Relaxed structures from a DFT study of Fe on Mo's site beside an adatom of H in free-standing monolayer 2H-MoS2

They can include metastable forms and reference structures, such as a clean host or a free molecule. Learned potentials proposed many of the starting structures, and made any amorphous part.

A slab (FeHMo35S72, charge -1, net moment 4 μB), relaxed in r2SCAN+rVV10:
109
Lattice="19.0338 0 0 -9.5169 16.4837 0 0 0 19" pbc="T T F"
S 6.342 1.825 7.841
S 9.513 1.829 7.813
S 12.689 1.826 7.792
S 15.882 1.819 7.786
S 0.011 1.922 7.763
S -1.582 4.625 7.784
S 1.606 4.593 7.815
S 4.762 4.574 7.832
S 7.931 4.576 7.821
S 11.104 4.578 7.806
S 14.28 4.581 7.792
S -3.174 7.344 7.803
S 0.004 7.343 7.805
S 3.176 7.332 7.815
S 6.347 7.324 7.822
S 9.52 7.327 7.821
S 12.689 7.331 7.813
S -4.763 10.087 7.825
S -1.593 10.085 7.814
S 1.581 10.076 7.81
S 4.755 10.067 7.815
S 7.937 10.072 7.831
S 11.107 10.079 7.841
S -3.194 12.833 7.845
S -0.014 12.821 7.814
S 3.159 12.808 7.805
S 6.341 12.795 7.814
S 4.72 15.541 7.784
S 7.854 15.51 7.759
S -1.601 15.565 7.826
S 1.569 15.56 7.803
S 3.187 1.806 7.869
S -6.367 12.846 7.876
S 9.547 12.82 7.868
S -4.792 15.575 7.876
S -8.031 15.626 8.048
Fe 18.82 0.124 9.224
Mo 14.287 2.74 9.337
Mo -1.56 2.797 9.325
Mo -3.171 5.508 9.35
Mo 6.314 16.436 9.325
Mo 3.161 16.476 9.349
Mo 7.939 2.746 9.379
Mo 11.111 2.743 9.357
Mo 1.625 2.778 9.383
Mo 4.769 2.754 9.404
Mo 0.003 5.514 9.358
Mo 3.176 5.513 9.377
Mo 6.35 5.496 9.379
Mo 9.523 5.491 9.37
Mo 12.697 5.49 9.357
Mo -4.756 8.244 9.369
Mo 1.586 8.249 9.367
Mo 4.756 8.243 9.374
Mo 7.932 8.237 9.379
Mo 11.108 8.235 9.379
Mo -1.585 8.251 9.363
Mo -6.335 10.984 9.401
Mo -3.172 10.989 9.383
Mo -0.004 10.991 9.369
Mo 3.165 10.985 9.367
Mo 6.33 10.977 9.377
Mo 9.516 10.977 9.403
Mo -4.763 13.739 9.426
Mo -1.586 13.736 9.383
Mo 1.578 13.731 9.363
Mo 4.742 13.724 9.358
Mo 7.923 13.687 9.381
Mo -3.163 16.477 9.401
Mo -0.001 16.48 9.369
Mo 3.215 0.027 9.486
Mo 11.1 13.686 9.485
S 6.365 1.837 10.948
S 9.534 1.83 10.923
S 12.708 1.828 10.901
S 15.892 1.813 10.865
S -0.006 1.873 10.893
S -1.587 4.596 10.905
S 1.585 4.607 10.93
S 4.764 4.599 10.941
S 7.941 4.58 10.931
S 11.116 4.571 10.915
S 14.288 4.564 10.902
S -3.168 7.325 10.916
S -0.002 7.336 10.92
S 3.168 7.338 10.932
S 6.344 7.326 10.932
S 9.521 7.317 10.93
S 12.699 7.312 10.923
S -4.746 10.057 10.94
S -1.581 10.071 10.929
S 1.582 10.076 10.925
S 4.746 10.07 10.932
S 7.916 10.058 10.941
S 11.108 10.053 10.948
S 0.004 12.817 10.929
S 3.163 12.817 10.919
S 6.32 12.808 10.929
S -1.565 15.564 10.941
S 1.589 15.564 10.916
S 4.742 15.56 10.904
S 7.895 15.555 10.888
S 3.181 1.88 10.979
S -6.315 12.771 10.996
S -3.156 12.811 10.951
S 9.479 12.789 10.977
S -4.7 15.567 10.996
S -7.717 15.444 11.241
H -8.899 16.13 11.203

A slab (FeHMo35S72, charge -1, net moment 6 μB), relaxed in r2SCAN+rVV10:
109
Lattice="19.0338 0 0 -9.5169 16.4837 0 0 0 19" pbc="T T F"
S -0.013 1.928 7.343
S -7.81 15.497 7.294
S 3.191 1.837 7.359
S 6.361 1.829 7.383
S 9.525 1.828 7.404
S 12.691 1.822 7.426
S -1.599 4.631 7.379
S 1.594 4.617 7.368
S 4.765 4.59 7.381
S 7.937 4.58 7.397
S 11.106 4.574 7.41
S 14.273 4.57 7.413
S -3.178 7.337 7.402
S -0.001 7.347 7.39
S 3.173 7.341 7.389
S 6.347 7.331 7.401
S 9.516 7.327 7.408
S 12.688 7.324 7.409
S -4.755 10.068 7.403
S -1.584 10.075 7.399
S 1.584 10.079 7.402
S 4.752 10.074 7.41
S 7.924 10.075 7.424
S 11.098 10.071 7.414
S -6.33 12.794 7.398
S -3.159 12.808 7.394
S 0.004 12.815 7.404
S 3.168 12.814 7.426
S 6.336 12.817 7.443
S 9.49 12.822 7.438
S 4.727 15.545 7.436
S -4.71 15.55 7.372
S -1.57 15.558 7.394
S 1.581 15.559 7.416
S 15.868 1.797 7.454
S 7.969 15.609 7.648
Fe 0.306 0.036 8.796
Mo 3.228 -0.001 8.907
Mo 4.765 2.75 8.926
Mo 7.933 2.746 8.949
Mo -1.578 2.831 8.938
Mo 1.61 2.781 8.906
Mo 0.001 5.518 8.94
Mo 3.174 5.511 8.937
Mo 6.345 5.494 8.947
Mo -7.913 13.702 8.949
Mo -4.74 13.727 8.944
Mo -3.153 16.476 8.941
Mo 11.1 2.744 8.969
Mo 14.272 2.748 8.981
Mo -3.177 5.512 8.96
Mo 9.516 5.493 8.96
Mo 12.69 5.494 8.966
Mo -4.758 8.244 8.962
Mo -1.586 8.249 8.955
Mo 1.585 8.247 8.952
Mo 4.753 8.239 8.957
Mo 7.928 8.237 8.966
Mo 11.103 8.237 8.965
Mo -6.332 10.978 8.963
Mo -3.167 10.984 8.957
Mo -0.003 10.986 8.96
Mo 3.162 10.978 8.971
Mo 6.322 10.972 8.984
Mo 9.517 10.981 8.979
Mo -1.582 13.729 8.956
Mo 1.574 13.727 8.973
Mo 4.734 13.719 9.002
Mo 7.898 13.657 9.044
Mo 6.227 16.443 9.039
Mo -0.006 16.479 8.962
Mo 3.144 16.473 8.989
S -0.002 1.839 10.425
S 3.173 1.827 10.463
S 6.339 1.831 10.493
S 9.506 1.831 10.516
S 12.678 1.836 10.534
S 15.885 1.852 10.521
S -1.577 4.619 10.514
S 1.594 4.583 10.485
S 4.754 4.574 10.491
S 7.925 4.575 10.507
S 11.099 4.58 10.519
S 14.277 4.587 10.524
S -3.17 7.337 10.517
S 0.004 7.332 10.507
S 3.167 7.321 10.507
S 6.338 7.315 10.512
S 9.515 7.32 10.518
S 12.691 7.325 10.52
S 4.739 10.048 10.529
S -4.75 10.072 10.52
S -1.586 10.072 10.516
S 1.575 10.064 10.519
S 7.927 10.057 10.529
S 11.113 10.064 10.523
S -6.326 12.816 10.507
S -3.168 12.817 10.51
S -0.012 12.811 10.522
S 3.141 12.796 10.539
S 9.553 12.803 10.541
S -7.889 15.564 10.472
S -4.743 15.569 10.489
S -1.591 15.562 10.512
S 1.552 15.559 10.532
S 6.3 12.762 10.571
S 4.668 15.538 10.585
S 7.852 15.519 10.636
H 7.137 15.094 11.706

A slab (FeHMo35S72, charge -1, net moment 2 μB), relaxed in HSE06:
109
Lattice="18.902 0 0 -9.451 16.3696 0 0 0 19" pbc="T T F"
S 3.153 1.82 7.347
S -0.009 1.885 7.347
S 1.573 4.602 7.35
S -7.822 15.419 7.347
S -4.678 15.43 7.35
S 6.313 1.814 7.371
S 9.46 1.816 7.399
S 12.602 1.812 7.428
S 15.722 1.792 7.449
S 7.881 4.55 7.392
S 11.029 4.546 7.41
S 14.172 4.545 7.421
S -1.594 4.56 7.39
S 4.728 4.56 7.371
S -3.154 7.28 7.404
S -0.005 7.293 7.391
S 3.153 7.297 7.387
S 6.303 7.284 7.399
S 9.451 7.278 7.41
S 12.601 7.275 7.412
S -4.723 9.998 7.404
S -1.571 10.006 7.399
S 1.582 10.016 7.401
S 4.731 10.018 7.412
S 7.871 10.007 7.428
S 11.023 10.001 7.42
S -6.299 12.708 7.39
S -3.137 12.718 7.39
S 0.014 12.731 7.401
S 3.172 12.744 7.429
S 9.413 12.719 7.448
S -1.555 15.452 7.387
S 1.591 15.457 7.413
S 6.327 12.758 7.462
S 4.762 15.469 7.463
S 8.02 15.543 7.664
Fe 0.336 0.193 8.746
Mo 4.726 2.728 8.9
Mo 7.873 2.725 8.933
Mo 1.569 2.789 8.876
Mo 17.272 2.755 8.944
Mo 0.002 5.47 8.929
Mo 3.149 5.469 8.921
Mo 6.296 5.455 8.933
Mo -1.575 8.191 8.947
Mo 1.575 8.193 8.94
Mo 4.724 8.187 8.947
Mo -3.145 10.909 8.947
Mo 0.003 10.915 8.948
Mo -4.713 13.635 8.928
Mo -1.568 13.637 8.94
Mo 11.023 13.58 8.944
Mo -6.25 16.333 8.876
Mo -3.14 16.361 8.921
Mo 0.002 16.366 8.947
Mo 11.019 2.728 8.96
Mo 14.162 2.736 8.982
Mo -3.148 5.47 8.956
Mo 9.448 5.455 8.951
Mo 12.598 5.46 8.961
Mo -4.722 8.187 8.957
Mo 7.872 8.178 8.96
Mo 11.028 8.18 8.961
Mo -6.287 10.908 8.956
Mo 3.15 10.913 8.961
Mo 6.291 10.908 8.98
Mo 9.451 10.897 8.981
Mo 1.575 13.64 8.961
Mo 4.729 13.643 9.001
Mo 3.141 16.364 8.981
Mo 15.709 0.032 9.062
Mo 7.882 13.588 9.062
S 0.02 1.75 10.364
S 3.131 1.808 10.414
S -7.925 15.511 10.364
S 6.284 1.816 10.463
S 9.434 1.817 10.493
S 12.579 1.824 10.521
S 15.743 1.872 10.545
S 4.715 4.533 10.463
S 7.864 4.54 10.484
S 11.018 4.549 10.504
S -1.562 4.559 10.496
S 1.574 4.551 10.468
S 14.175 4.568 10.512
S -3.143 7.284 10.504
S 0.004 7.278 10.486
S 3.146 7.271 10.483
S 6.291 7.261 10.493
S 9.448 7.267 10.504
S 12.604 7.277 10.507
S -4.714 10.005 10.503
S -1.571 10.006 10.496
S 1.571 10 10.499
S 4.712 9.988 10.511
S 7.87 9.982 10.521
S 11.044 9.991 10.512
S -6.283 12.737 10.496
S -3.146 12.733 10.486
S -0.005 12.729 10.499
S 3.136 12.723 10.52
S 9.493 12.697 10.544
S -4.722 15.457 10.468
S -1.581 15.458 10.483
S 1.555 15.456 10.511
S 6.276 12.689 10.561
S 4.676 15.46 10.562
S 7.821 15.428 10.719
H 6.974 14.94 11.653

A slab (FeHMo35S72, charge -1, net moment 2 μB), relaxed in HSE06:
109
Lattice="18.902 0 0 -9.451 16.3696 0 0 0 19" pbc="T T F"
S 15.747 1.821 7.736
S 0.007 1.879 7.749
S -1.573 4.601 7.738
S 4.68 15.431 7.738
S 7.828 15.423 7.749
S 6.296 1.81 7.821
S 9.439 1.816 7.784
S 12.587 1.815 7.755
S 4.728 4.54 7.812
S 7.871 4.545 7.797
S 1.596 4.552 7.784
S 11.019 4.551 7.776
S 14.173 4.561 7.755
S -3.153 7.298 7.772
S 0.006 7.29 7.777
S 3.155 7.278 7.792
S 6.301 7.275 7.8
S 9.45 7.28 7.797
S 12.597 7.287 7.784
S -4.73 10.021 7.802
S -1.582 10.016 7.787
S 1.572 10.005 7.784
S 4.726 9.998 7.792
S 7.883 10.005 7.812
S 11.031 10.012 7.821
S -3.176 12.747 7.827
S -0.014 12.731 7.787
S 3.14 12.719 7.777
S 6.306 12.711 7.784
S -1.593 15.455 7.801
S 1.554 15.451 7.771
S 3.178 1.779 7.855
S 9.499 12.727 7.855
S -6.328 12.765 7.868
S -4.768 15.466 7.868
S -8.025 15.546 8.101
Fe 18.559 0.199 9.147
Mo 7.883 2.728 9.347
Mo 11.027 2.726 9.316
Mo 14.173 2.73 9.286
Mo -1.576 2.792 9.269
Mo 1.631 2.755 9.346
Mo -3.15 5.47 9.306
Mo -0.002 5.468 9.318
Mo 3.148 5.47 9.346
Mo 6.303 5.459 9.349
Mo 9.453 5.455 9.336
Mo 12.604 5.457 9.316
Mo -4.723 8.187 9.332
Mo -1.574 8.192 9.325
Mo 1.576 8.19 9.333
Mo 4.722 8.186 9.344
Mo 7.874 8.181 9.349
Mo 11.029 8.179 9.347
Mo -0.001 10.914 9.334
Mo 3.146 10.909 9.333
Mo 6.288 10.908 9.346
Mo 1.569 13.637 9.325
Mo 4.714 13.637 9.317
Mo 7.881 13.579 9.346
Mo 6.245 16.338 9.269
Mo -0.001 16.366 9.332
Mo 3.139 16.362 9.305
Mo 4.739 2.735 9.379
Mo -6.287 10.906 9.375
Mo -3.147 10.911 9.352
Mo 9.452 10.898 9.379
Mo -4.728 13.642 9.407
Mo -1.572 13.639 9.352
Mo -3.138 16.361 9.374
Mo 3.2 0.028 9.483
Mo 11.026 13.584 9.483
S -0.025 1.773 10.769
S 12.614 1.817 10.848
S 15.762 1.813 10.805
S 14.184 4.536 10.848
S 7.903 15.504 10.768
S 6.327 1.825 10.912
S 9.468 1.817 10.878
S 7.885 4.549 10.89
S 11.037 4.54 10.868
S -1.579 4.557 10.857
S 1.563 4.565 10.889
S 4.729 4.571 10.903
S -3.146 7.271 10.869
S -0.003 7.278 10.872
S 3.144 7.285 10.891
S 6.298 7.277 10.894
S 9.454 7.266 10.89
S 12.611 7.261 10.878
S -4.708 9.982 10.901
S -1.567 9.997 10.886
S 1.573 10.005 10.882
S 4.714 10.004 10.891
S 7.857 9.989 10.903
S 11.034 9.978 10.913
S -3.127 12.718 10.915
S 0.01 12.728 10.886
S 3.146 12.733 10.872
S 6.279 12.734 10.889
S -1.548 15.455 10.901
S 1.581 15.458 10.868
S 4.715 15.458 10.856
S 3.164 1.875 10.95
S -6.262 12.668 10.972
S 9.409 12.692 10.95
S -4.65 15.458 10.972
H -8.771 15.979 11.206
S -7.604 15.303 11.264

A slab (FeHMo35S72, charge -1, net moment 4 μB), relaxed in HSE06:
109
Lattice="18.902 0 0 -9.451 16.3696 0 0 0 19" pbc="T T F"
S 1.582 4.58 7.348
S -4.693 15.449 7.348
S 0.02 1.842 7.364
S 3.18 1.836 7.353
S 6.321 1.82 7.363
S 9.462 1.817 7.378
S 12.604 1.811 7.4
S 15.74 1.79 7.419
S -1.577 4.547 7.375
S 11.033 4.547 7.385
S 14.179 4.541 7.393
S 4.737 4.564 7.363
S 7.886 4.553 7.374
S -3.152 7.274 7.381
S -0.004 7.282 7.373
S 3.151 7.288 7.37
S 6.305 7.285 7.378
S 9.454 7.281 7.385
S 12.603 7.276 7.386
S -4.727 10.003 7.381
S -1.577 10.002 7.376
S 1.572 10.006 7.378
S 4.72 10.006 7.387
S 7.871 10.01 7.4
S 11.023 10.008 7.393
S -6.302 12.73 7.375
S -3.146 12.725 7.373
S 0.001 12.727 7.378
S 3.148 12.73 7.398
S 6.292 12.729 7.416
S 9.421 12.735 7.419
S -7.846 15.464 7.363
S -1.563 15.454 7.37
S 1.575 15.453 7.387
S 4.719 15.453 7.416
S 7.91 15.48 7.577
Fe 0.236 0.137 8.845
Mo 3.218 0.011 8.894
Mo 4.746 2.74 8.903
Mo 7.885 2.73 8.918
Mo 11.026 2.728 8.935
Mo 17.307 2.743 8.927
Mo 1.619 2.781 8.893
Mo -3.144 5.46 8.932
Mo 0.006 5.463 8.916
Mo 3.153 5.471 8.912
Mo 6.306 5.463 8.918
Mo 9.456 5.459 8.928
Mo 12.604 5.459 8.934
Mo -4.723 8.186 8.931
Mo -1.576 8.186 8.925
Mo 1.572 8.187 8.922
Mo 4.721 8.184 8.926
Mo 7.876 8.184 8.935
Mo 11.03 8.185 8.934
Mo -6.294 10.916 8.932
Mo -3.149 10.911 8.925
Mo -0.005 10.91 8.926
Mo 3.139 10.905 8.936
Mo -4.717 13.643 8.916
Mo -1.574 13.637 8.922
Mo 1.563 13.635 8.936
Mo 11.029 13.616 8.927
Mo -3.136 16.364 8.911
Mo -0.002 16.366 8.926
Mo 15.672 0.005 9.004
Mo 14.172 2.731 8.951
Mo 6.28 10.899 8.951
Mo 9.451 10.907 8.951
Mo 4.706 13.63 8.963
Mo 7.84 13.569 9.004
Mo 3.128 16.358 8.951
S 0.035 1.78 10.394
S 3.173 1.832 10.439
S -7.893 15.511 10.393
S 6.308 1.82 10.457
S 9.446 1.818 10.473
S 12.588 1.821 10.491
S 15.751 1.847 10.504
S 7.876 4.547 10.467
S 11.026 4.55 10.479
S -1.56 4.55 10.477
S 1.585 4.56 10.466
S 4.73 4.552 10.457
S 14.179 4.559 10.485
S -3.146 7.278 10.478
S 0 7.275 10.468
S 3.146 7.274 10.469
S 6.298 7.271 10.473
S 9.454 7.274 10.478
S 12.606 7.277 10.48
S -4.721 10.006 10.478
S -1.578 10.002 10.474
S 1.563 9.996 10.477
S 4.704 9.984 10.487
S 7.871 9.99 10.491
S 11.038 9.999 10.485
S -6.29 12.743 10.477
S -3.15 12.732 10.468
S -0.013 12.725 10.477
S 3.122 12.715 10.493
S 6.254 12.681 10.527
S 9.475 12.716 10.504
S 4.658 15.444 10.527
S -4.709 15.462 10.465
S -1.578 15.457 10.469
S 1.548 15.451 10.487
S 7.8 15.416 10.594
H 7.072 14.996 11.652

A slab (FeHMo35S72, charge -1, net moment 4 μB), relaxed in HSE06:
109
Lattice="18.902 0 0 -9.451 16.3696 0 0 0 19" pbc="T T F"
S 6.301 1.816 7.834
S 9.449 1.816 7.808
S 12.605 1.813 7.791
S 15.779 1.803 7.792
S 0.018 1.927 7.764
S 4.731 4.547 7.827
S 7.877 4.545 7.816
S 11.029 4.546 7.803
S 14.183 4.547 7.791
S -1.57 4.602 7.782
S 1.598 4.573 7.811
S -3.153 7.295 7.801
S 0.003 7.297 7.803
S 3.153 7.285 7.812
S 6.302 7.275 7.819
S 9.454 7.275 7.816
S 12.602 7.278 7.809
S -4.731 10.017 7.821
S -1.584 10.017 7.811
S 1.567 10.008 7.808
S 4.718 9.996 7.812
S 7.878 9.999 7.827
S 11.029 10.005 7.834
S -3.174 12.746 7.84
S -0.016 12.733 7.811
S 3.133 12.718 7.803
S 6.29 12.698 7.811
S 4.681 15.428 7.782
S 7.791 15.39 7.764
S -1.589 15.458 7.821
S 1.557 15.452 7.801
S 3.17 1.8 7.861
S 9.477 12.724 7.861
S -6.325 12.754 7.867
S -4.756 15.47 7.867
S -7.938 15.496 7.992
Fe 18.724 0.104 9.237
Mo 11.035 2.723 9.346
Mo 14.189 2.721 9.329
Mo -1.544 2.794 9.32
Mo -3.15 5.472 9.34
Mo 0.003 5.484 9.349
Mo 12.61 5.451 9.346
Mo 4.703 13.625 9.349
Mo 6.259 16.31 9.32
Mo 3.137 16.362 9.34
Mo 4.74 2.74 9.389
Mo 7.886 2.729 9.366
Mo 1.622 2.77 9.368
Mo 3.156 5.48 9.367
Mo 6.307 5.459 9.367
Mo 9.458 5.453 9.358
Mo -4.724 8.188 9.357
Mo -1.576 8.197 9.353
Mo 1.574 8.196 9.358
Mo 4.722 8.187 9.364
Mo 7.877 8.178 9.367
Mo 11.031 8.176 9.366
Mo -6.293 10.907 9.387
Mo -3.152 10.915 9.371
Mo -0.006 10.917 9.359
Mo 3.14 10.908 9.358
Mo 6.282 10.896 9.367
Mo 9.448 10.895 9.389
Mo -4.733 13.646 9.409
Mo -1.578 13.642 9.371
Mo 1.564 13.636 9.353
Mo 7.863 13.579 9.368
Mo -3.141 16.366 9.386
Mo -0.002 16.367 9.357
Mo 3.192 0.033 9.461
Mo 11.017 13.589 9.461
S 15.788 1.798 10.847
S 6.323 1.826 10.926
S 9.468 1.818 10.903
S 12.62 1.815 10.884
S -0.002 1.878 10.877
S 7.887 4.548 10.91
S 11.04 4.539 10.896
S 14.189 4.532 10.884
S -1.576 4.577 10.89
S 1.579 4.582 10.912
S 4.733 4.57 10.92
S -3.148 7.278 10.898
S -0.002 7.29 10.903
S 3.147 7.291 10.914
S 6.3 7.276 10.913
S 9.456 7.265 10.91
S 12.611 7.261 10.903
S -4.716 9.989 10.92
S -1.574 10.004 10.91
S 1.568 10.008 10.907
S 4.71 9.999 10.914
S 7.86 9.985 10.921
S 11.031 9.98 10.926
S -3.14 12.726 10.929
S 0 12.73 10.91
S 3.136 12.726 10.903
S 6.272 12.711 10.912
S 4.699 15.446 10.89
S 7.824 15.433 10.876
S -1.558 15.459 10.92
S 1.574 15.457 10.898
S 3.165 1.87 10.952
S -6.278 12.684 10.968
S 9.414 12.693 10.952
S -4.672 15.464 10.968
S -7.662 15.337 11.202
H -8.841 16.02 11.236

A slab (FeHMo35S72, charge -1, net moment 6 μB), relaxed in HSE06:
109
Lattice="18.902 0 0 -9.451 16.3696 0 0 0 19" pbc="T T F"
S -7.75 15.385 7.304
S 3.172 1.824 7.374
S 6.319 1.817 7.397
S 9.459 1.817 7.416
S 12.602 1.811 7.436
S -0.015 1.931 7.353
S 7.883 4.55 7.41
S 11.029 4.544 7.423
S 14.173 4.542 7.425
S -1.588 4.604 7.392
S 1.586 4.588 7.381
S 4.733 4.56 7.395
S -3.156 7.288 7.415
S 0 7.298 7.403
S 3.152 7.292 7.402
S 6.303 7.281 7.414
S 9.451 7.277 7.421
S 12.601 7.274 7.422
S -4.72 9.998 7.415
S -1.573 10.006 7.412
S 1.574 10.009 7.414
S 4.719 10.004 7.421
S 7.869 10.004 7.435
S 11.024 10 7.427
S -6.284 12.703 7.41
S -3.136 12.72 7.407
S 0.005 12.727 7.416
S 3.146 12.726 7.436
S 9.428 12.728 7.45
S -4.674 15.442 7.384
S 4.69 15.439 7.443
S -1.558 15.451 7.406
S 1.569 15.453 7.427
S 15.757 1.791 7.465
S 6.292 12.726 7.451
S 7.894 15.492 7.627
Fe 0.292 0.038 8.807
Mo 3.214 0 8.912
Mo 4.735 2.733 8.932
Mo -1.57 2.817 8.944
Mo 1.605 2.767 8.911
Mo 0.002 5.482 8.945
Mo 3.154 5.475 8.942
Mo -4.706 13.632 8.949
Mo -3.129 16.362 8.945
Mo 7.88 2.729 8.954
Mo 11.023 2.726 8.972
Mo 14.17 2.732 8.983
Mo -3.155 5.477 8.964
Mo 6.302 5.457 8.952
Mo 9.451 5.456 8.964
Mo 12.602 5.458 8.97
Mo -4.725 8.188 8.967
Mo -1.574 8.193 8.96
Mo 1.575 8.191 8.956
Mo 4.721 8.183 8.961
Mo 7.874 8.18 8.97
Mo 11.027 8.18 8.97
Mo -6.286 10.901 8.967
Mo -3.144 10.909 8.962
Mo -0.001 10.911 8.964
Mo 3.141 10.903 8.973
Mo 6.279 10.895 8.986
Mo 9.452 10.902 8.983
Mo -1.569 13.635 8.96
Mo 1.564 13.633 8.976
Mo 4.701 13.625 9.001
Mo 7.845 13.559 9.042
Mo 11.047 13.6 8.952
Mo 6.181 16.332 9.037
Mo -0.005 16.366 8.966
Mo 3.121 16.36 8.991
S -0.005 1.847 10.432
S 3.155 1.815 10.459
S 6.298 1.819 10.49
S 9.441 1.819 10.512
S 12.59 1.825 10.529
S 15.774 1.844 10.513
S 4.722 4.544 10.488
S 7.871 4.545 10.504
S 11.022 4.549 10.515
S -1.567 4.593 10.51
S 1.585 4.555 10.483
S 14.177 4.557 10.52
S -3.148 7.288 10.513
S 0.005 7.284 10.504
S 3.146 7.272 10.504
S 6.295 7.266 10.508
S 9.45 7.27 10.515
S 12.603 7.275 10.516
S -4.716 10.002 10.517
S -1.574 10.003 10.513
S 1.566 9.996 10.515
S 4.707 9.98 10.524
S 7.871 9.987 10.524
S 11.037 9.994 10.519
S -6.28 12.726 10.505
S -3.145 12.729 10.507
S -0.01 12.724 10.517
S 3.122 12.709 10.532
S 9.489 12.711 10.533
S -7.825 15.454 10.474
S -4.706 15.461 10.487
S -1.578 15.455 10.508
S 1.542 15.452 10.527
S 6.257 12.675 10.563
S 4.636 15.431 10.577
S 7.795 15.409 10.617
H 7.095 14.994 11.696

A slab (FeHMo35S72, charge -1, net moment 2 μB), relaxed in HSE06:
109
Lattice="18.902 0 0 -9.451 16.3696 0 0 0 19" pbc="T T F"
S 3.151 1.819 7.342
S -0.011 1.886 7.343
S 1.571 4.603 7.346
S -7.823 15.417 7.342
S -4.679 15.429 7.345
S 6.312 1.814 7.367
S 9.459 1.815 7.396
S 12.6 1.812 7.426
S 15.72 1.791 7.446
S 7.88 4.549 7.389
S 11.028 4.545 7.408
S 14.171 4.544 7.418
S -1.596 4.56 7.386
S 4.727 4.559 7.367
S -3.155 7.28 7.401
S -0.006 7.293 7.387
S 3.153 7.297 7.384
S 6.302 7.284 7.396
S 9.45 7.277 7.407
S 12.6 7.274 7.409
S -4.724 9.997 7.401
S -1.571 10.005 7.395
S 1.581 10.016 7.398
S 4.73 10.019 7.411
S 7.869 10.006 7.426
S 11.021 10 7.417
S -6.299 12.707 7.386
S -3.138 12.718 7.387
S 0.014 12.731 7.398
S 3.172 12.744 7.428
S 9.411 12.718 7.445
S -1.555 15.451 7.384
S 1.591 15.457 7.411
S 6.326 12.758 7.461
S 4.761 15.469 7.461
S 8.017 15.541 7.66
Fe 0.334 0.192 8.741
Mo 4.724 2.727 8.896
Mo 7.871 2.724 8.929
Mo 1.567 2.789 8.871
Mo 17.27 2.756 8.94
Mo 0 5.47 8.925
Mo 3.148 5.468 8.917
Mo 6.295 5.454 8.929
Mo 9.447 5.454 8.948
Mo -1.576 8.191 8.943
Mo 1.574 8.192 8.937
Mo 4.723 8.187 8.944
Mo -3.146 10.909 8.943
Mo 0.002 10.914 8.946
Mo -4.714 13.635 8.924
Mo -1.569 13.636 8.937
Mo 11.022 13.578 8.939
Mo -6.252 16.332 8.871
Mo -3.141 16.361 8.917
Mo 0.001 16.366 8.944
Mo 11.017 2.727 8.957
Mo 14.161 2.736 8.979
Mo -3.149 5.47 8.953
Mo 12.597 5.459 8.958
Mo -4.723 8.186 8.953
Mo 7.871 8.177 8.957
Mo 11.026 8.179 8.958
Mo -6.288 10.907 8.952
Mo 3.149 10.913 8.959
Mo 6.29 10.908 8.979
Mo 9.45 10.896 8.979
Mo 1.574 13.64 8.959
Mo 4.729 13.643 9
Mo 3.141 16.363 8.979
Mo 15.709 0.032 9.06
Mo 7.883 13.588 9.06
S 0.018 1.749 10.358
S 3.129 1.806 10.409
S -7.927 15.51 10.358
S 6.282 1.815 10.459
S 9.433 1.816 10.49
S 12.578 1.824 10.519
S 15.741 1.873 10.543
S 4.713 4.532 10.459
S 7.862 4.539 10.481
S 11.016 4.548 10.501
S -1.563 4.559 10.492
S 1.573 4.55 10.464
S 14.173 4.568 10.509
S -3.144 7.283 10.5
S 0.002 7.277 10.482
S 3.145 7.27 10.48
S 6.29 7.26 10.49
S 9.447 7.266 10.501
S 12.603 7.276 10.504
S -4.715 10.004 10.5
S -1.572 10.005 10.493
S 1.569 9.999 10.496
S 4.711 9.987 10.509
S 7.869 9.981 10.518
S 11.043 9.99 10.509
S -6.284 12.736 10.492
S -3.148 12.733 10.482
S -0.007 12.729 10.496
S 3.135 12.723 10.518
S 9.492 12.695 10.542
S -4.724 15.456 10.464
S -1.583 15.458 10.48
S 1.554 15.456 10.509
S 6.276 12.688 10.559
S 4.676 15.46 10.56
S 7.818 15.426 10.719
H 6.976 14.94 11.658
